Relaxed structures: Fm-3m ThGe(100) on Pnma NiSi(111)

6 cells of ThGe(100) on 3 of NiSi(111), with [001] along [1-10]; the film is strained by +3.5% and −0.6% in the plane and −0.1% along its normal. The learned potential PET-MAD placed the film on the substrate, for up to three pairs of terminations. DFT then relaxed up to 6 Å on each side of the interface, with the rest of the substrate held and the rest of the film rigid, and the same atoms of each slab alone.

The strained slab of Fm-3m ThGe(100) alone (24 Ge and 24 Th atoms), relaxed in r2SCAN+rVV10:
48
Lattice="6.0976 0 0 0.6468 18.679 0 0 0 22.4" pbc="T T F"
Ge 3.833 0.829 6.622
Ge 0.892 3.942 6.622
Ge 4.049 7.055 6.622
Ge 1.108 10.168 6.622
Ge 4.264 13.281 6.622
Ge 1.323 16.395 6.622
Th 0.784 0.827 6.778
Th 3.941 3.941 6.778
Th 0.999 7.054 6.777
Th 4.156 10.167 6.778
Th 1.215 13.28 6.778
Th 4.372 16.393 6.778
Ge 0.784 0.828 9.704
Th 3.833 0.827 9.679
Th 0.892 3.939 9.679
Ge 3.941 3.941 9.704
Ge 0.999 7.054 9.704
Th 4.048 7.053 9.679
Th 1.108 10.166 9.679
Ge 4.156 10.167 9.704
Ge 1.215 13.281 9.704
Th 4.264 13.279 9.679
Th 1.323 16.392 9.679
Ge 4.372 16.394 9.704
Th 0.788 0.825 12.697
Ge 3.833 0.827 12.706
Ge 0.892 3.94 12.706
Th 3.945 3.938 12.697
Th 1.004 7.051 12.697
Ge 4.049 7.053 12.706
Ge 1.108 10.166 12.706
Th 4.16 10.165 12.697
Th 1.219 13.278 12.697
Ge 4.265 13.28 12.706
Ge 1.324 16.393 12.706
Th 4.376 16.391 12.697
Th 3.833 0.823 15.629
Th 0.892 3.936 15.629
Th 4.049 7.049 15.629
Th 1.108 10.163 15.629
Th 4.265 13.276 15.629
Th 1.324 16.389 15.629
Ge 0.787 0.825 15.795
Ge 3.944 3.939 15.795
Ge 1.003 7.052 15.795
Ge 4.16 10.165 15.795
Ge 1.219 13.278 15.795
Ge 4.375 16.391 15.795

The interface (24 Ge, 60 Ni, 60 Si and 24 Th atoms), relaxed in r2SCAN+rVV10:
168
Lattice="6.0976 0 0 0.6468 18.679 0 0 0 35.84" pbc="T T F"
Ni 2.74 0.942 6.826
Ni 0.923 7.168 6.826
Ni 5.203 13.395 6.826
Si 4.907 1.406 7.116
Si 3.09 7.633 7.116
Si 1.273 13.859 7.116
Si 0.888 5.046 7.302
Si 5.169 11.272 7.302
Si 3.352 17.498 7.302
Si 3.219 4.424 7.445
Ni 4.796 6.068 7.435
Si 1.402 10.65 7.445
Ni 2.979 12.294 7.435
Si 5.683 16.877 7.445
Ni 1.162 18.521 7.435
Ni 5.401 3.553 7.697
Ni 3.584 9.779 7.697
Ni 1.767 16.006 7.697
Si 1.106 2.139 7.772
Si 5.387 8.365 7.772
Si 3.57 14.591 7.772
Ni 3.313 2.45 8.634
Ni 1.496 8.677 8.634
Ni 5.777 14.903 8.634
Ni 2.422 6.186 8.843
Ni 0.605 12.412 8.843
Ni 4.886 18.639 8.843
Si 0.356 0.308 9.594
Si 4.637 6.534 9.594
Si 2.82 12.761 9.594
Ni 0.259 5 9.741
Ni 4.54 11.226 9.741
Ni 2.723 17.453 9.741
Si 4.959 3.247 9.952
Si 2.502 4.207 9.956
Si 3.142 9.473 9.952
Si 0.685 10.433 9.956
Si 1.325 15.7 9.952
Si 4.966 16.66 9.956
Ni 1.093 2.459 10.125
Ni 5.373 8.685 10.125
Ni 3.556 14.911 10.125
Si 2.802 0.918 10.314
Si 0.985 7.145 10.314
Si 5.266 13.371 10.314
Ni 5.034 1.245 11.068
Ni 3.217 7.471 11.068
Ni 1.4 13.697 11.068
Ni 4.192 4.991 11.332
Ni 2.376 11.217 11.332
Ni 6.656 17.443 11.332
Si 0.335 5.287 12.039
Si 4.616 11.514 12.039
Si 2.799 17.74 12.039
Ni 2.044 3.76 12.25
Ni 6.324 9.986 12.25
Ni 4.508 16.212 12.25
Si 0.635 1.997 12.393
Si 4.916 8.223 12.393
Si 3.099 14.449 12.393
Si 4.292 3 12.453
Si 2.475 9.226 12.453
Si 0.658 15.453 12.453
Ni 2.884 1.237 12.596
Ni 1.067 7.463 12.596
Ni 5.347 13.69 12.596
Si 2.776 5.936 12.807
Si 0.959 12.162 12.807
Si 5.239 18.388 12.807
Ni 0.751 0.004 13.54
Ni 5.009 6.244 13.518
Ni 3.207 12.453 13.527
Ni 5.999 3.767 13.744
Ni 4.172 9.976 13.806
Ni 2.366 16.224 13.792
Si 2.138 4.023 14.527
Si 4.627 16.571 14.549
Si 6.372 10.306 14.596
Ni 1.992 8.77 14.694
Ni 6.318 14.996 14.72
Ni 3.864 2.485 14.76
Si 2.469 14.21 14.85
Si 6.12 1.769 14.861
Si 0.572 7.047 14.892
Si 4.917 13.201 14.921
Si 2.432 0.727 14.952
Si 4.21 7.977 14.985
Ni 4.693 0.022 15.077
Si 4.516 4.657 15.149
Ni 2.828 6.22 15.116
Ni 1.054 12.447 15.117
Si 2.792 10.944 15.304
Si 1.041 17.229 15.37
Ni 0.656 5.039 15.916
Ni 5.01 11.268 16.167
Ni 4.152 15.009 16.192
Ni 3.303 17.476 16.219
Ni 1.672 2.516 16.252
Ni 5.859 8.712 16.315
Si 2.019 9.137 16.948
Si 6.401 15.363 16.943
Ni 5.661 1.485 17.073
Ni 1.985 13.873 17.057
Si 3.821 2.8 17.222
Ni 4.28 5.114 17.278
Ni 3.662 7.569 17.41
Si 1.85 0.635 17.534
Si 2.108 5.951 17.496
Si 5.865 6.68 17.468
Ni 2.689 11.38 17.531
Si 4.989 18.477 17.511
Si 6.107 3.724 17.624
Si 0.436 12.402 17.603
Si 4.166 13.19 17.557
Ni 1.118 17.503 17.698
Si 4.349 9.679 17.826
Si 2.782 15.846 17.854
Ni 0.424 10.247 18.057
Ni 2.179 3.826 18.334
Ni 4.984 16.329 18.31
Th 1.045 8.195 19.808
Ge 1.295 11.444 19.897
Th 0.816 14.602 19.917
Th 0.126 1.927 19.963
Ge 3.173 2.308 19.997
Ge 0.923 5.048 19.99
Th 3.982 5.305 20.043
Ge 4.073 8.397 19.979
Ge 3.87 14.75 19.957
Ge 6.444 17.563 20.018
Th 4.343 11.567 20.071
Th 3.419 17.866 20.1
Ge 0.819 8.35 22.93
Ge 0.355 2.104 22.982
Th 3.421 2.133 22.993
Th 0.663 5.257 22.992
Ge 3.718 5.268 23.006
Th 3.87 8.383 22.956
Th 0.913 11.472 22.96
Ge 3.946 11.493 23.014
Ge 0.861 14.567 22.965
Th 3.899 14.595 22.983
Th 0.826 17.686 22.996
Ge 3.888 17.714 23.041
Th 0.471 2.135 25.98
Ge 3.517 2.137 25.989
Th 3.628 5.249 25.98
Ge 0.576 5.25 25.989
Th 0.687 8.362 25.98
Ge 3.733 8.363 25.989
Ge 0.792 11.477 25.989
Th 3.843 11.475 25.98
Th 0.902 14.588 25.98
Ge 3.948 14.59 25.989
Ge 1.007 17.703 25.989
Th 4.059 17.701 25.98
Th 3.517 2.133 28.913
Th 0.576 5.246 28.913
Th 3.732 8.36 28.913
Th 0.791 11.473 28.913
Th 3.948 14.586 28.913
Th 1.007 17.699 28.913
Ge 0.471 2.136 29.079
Ge 3.627 5.249 29.079
Ge 0.686 8.362 29.079
Ge 3.843 11.475 29.079
Ge 0.902 14.588 29.079
Ge 4.059 17.701 29.079

The interface (24 Ge, 60 Ni, 60 Si and 24 Th atoms), relaxed in r2SCAN+rVV10:
168
Lattice="6.0976 0 0 0.6468 18.679 0 0 0 35.84" pbc="T T F"
Ni 1.601 3.507 6.628
Ni 5.882 9.733 6.628
Ni 4.065 15.959 6.628
Ni 2.669 1.095 7.024
Ni 0.852 7.321 7.024
Ni 5.133 13.548 7.024
Si 4.823 1.474 7.387
Si 3.006 7.7 7.387
Si 1.189 13.927 7.387
Si 3.239 4.412 7.742
Si 0.762 5.252 7.688
Si 1.422 10.638 7.742
Si 5.043 11.479 7.688
Si 5.703 16.864 7.742
Si 3.226 17.705 7.688
Ni 4.702 6.112 7.755
Ni 2.885 12.338 7.755
Ni 1.069 18.565 7.755
Ni 5.396 3.598 8.043
Ni 3.579 9.825 8.043
Ni 1.762 16.051 8.043
Si 1.026 2.068 8.179
Si 5.306 8.295 8.179
Si 3.49 14.521 8.179
Ni 3.312 2.448 8.98
Ni 1.495 8.675 8.98
Ni 5.776 14.901 8.98
Ni 2.393 6.184 9.108
Ni 0.576 12.41 9.108
Ni 4.857 18.637 9.108
Si 0.337 0.284 9.945
Si 4.617 6.51 9.945
Si 2.801 12.736 9.945
Ni 0.26 5.004 10.084
Ni 4.541 11.231 10.084
Ni 2.724 17.457 10.084
Si 4.96 3.248 10.28
Si 2.504 4.221 10.273
Si 3.143 9.474 10.28
Si 0.687 10.447 10.273
Si 1.326 15.7 10.28
Si 4.968 16.673 10.273
Ni 1.095 2.46 10.453
Ni 5.375 8.686 10.453
Ni 3.558 14.913 10.453
Si 2.808 0.916 10.643
Si 0.991 7.143 10.643
Si 5.272 13.369 10.643
Ni 5.029 1.246 11.399
Ni 3.212 7.473 11.399
Ni 1.395 13.699 11.399
Ni 4.19 4.987 11.667
Ni 2.373 11.213 11.667
Ni 6.654 17.44 11.667
Si 0.335 5.287 12.373
Si 4.616 11.514 12.373
Si 2.799 17.74 12.373
Ni 2.044 3.76 12.584
Ni 6.324 9.986 12.584
Ni 4.508 16.212 12.584
Si 0.635 1.997 12.727
Si 4.916 8.223 12.727
Si 3.099 14.449 12.727
Si 4.292 3 12.787
Si 2.475 9.226 12.787
Si 0.658 15.453 12.787
Ni 2.884 1.237 12.93
Ni 1.067 7.463 12.93
Ni 5.347 13.69 12.93
Si 0.952 12.153 13.107
Si 2.754 5.921 13.163
Si 5.236 18.378 13.179
Ni 0.75 0.024 13.847
Ni 5.006 6.216 13.862
Ni 3.217 12.476 13.906
Ni 5.979 3.765 14.125
Ni 4.158 10.002 14.098
Ni 2.405 16.189 14.109
Si 0.367 10.286 14.806
Si 4.617 16.432 14.926
Ni 3.829 2.584 15.013
Si 2.062 4.128 14.989
Si 4.272 7.979 15.144
Ni 2.067 8.748 15.126
Ni 6.351 14.959 15.121
Si 2.47 0.775 15.21
Si 6.1 1.784 15.318
Si 0.612 6.953 15.266
Ni 1.014 12.515 15.334
Si 4.872 13.288 15.258
Ni 2.834 6.269 15.447
Si 2.482 14.234 15.392
Ni 5.368 18.666 15.449
Si 0.95 17.109 15.482
Si 4.661 4.784 15.708
Si 2.7 10.911 15.651
Ni 4.948 11.233 16.222
Ni 3.246 17.481 16.342
Ni 5.939 8.776 16.447
Ni 1.774 2.494 16.634
Ni 0.863 5.198 16.769
Ni 4.165 14.906 16.822
Si 3.996 2.849 17.232
Ni 3.675 8.199 17.358
Si 0.792 11.794 17.442
Ni 5.695 1.286 17.598
Ni 0.978 17.584 17.598
Ni 1.962 13.799 17.708
Si 6.25 15.411 17.697
Si 1.622 9.054 17.829
Si 4.276 12.785 17.808
Si 1.885 0.535 17.852
Si 2.736 6.145 17.871
Si 5.707 7.044 17.887
Ni 2.922 10.932 17.931
Si 4.879 18.241 17.877
Ni 4.737 4.934 17.982
Si 0.31 3.345 18.116
Si 2.63 16.121 18.097
Si 5.152 10.029 18.187
Th 3.487 2.083 20
Ge 1.032 14.54 19.993
Ge 3.655 5.218 20.123
Ge 0.58 8.362 20.116
Ge 0.429 2.167 20.237
Th 0.644 5.329 20.239
Th 3.616 8.385 20.221
Ge 3.869 11.457 20.179
Th 4.076 14.578 20.157
Ge 4.021 17.639 20.205
Th 0.845 11.468 20.266
Th 0.93 17.73 20.273
Ge 3.525 2.148 23.145
Th 0.472 2.169 23.188
Th 3.642 5.246 23.168
Ge 0.598 5.266 23.228
Th 0.684 8.358 23.188
Ge 3.735 8.35 23.215
Ge 0.812 11.494 23.23
Th 3.868 11.475 23.171
Th 0.955 14.589 23.15
Ge 4.003 14.59 23.19
Ge 1.036 17.704 23.218
Th 4.071 17.73 23.188
Ge 0.486 2.141 26.196
Th 3.538 2.14 26.187
Th 0.597 5.253 26.187
Ge 3.643 5.255 26.196
Ge 0.702 8.368 26.196
Th 3.754 8.366 26.187
Th 0.813 11.479 26.187
Ge 3.858 11.481 26.196
Ge 0.917 14.594 26.196
Th 3.969 14.592 26.187
Th 1.028 17.706 26.187
Ge 4.074 17.707 26.196
Th 0.486 2.138 29.119
Th 3.642 5.251 29.119
Th 0.701 8.364 29.119
Th 3.858 11.477 29.119
Th 0.917 14.59 29.119
Th 4.074 17.703 29.119
Ge 3.538 2.14 29.286
Ge 0.597 5.253 29.286
Ge 3.753 8.366 29.286
Ge 0.812 11.479 29.286
Ge 3.969 14.593 29.286
Ge 1.028 17.706 29.286
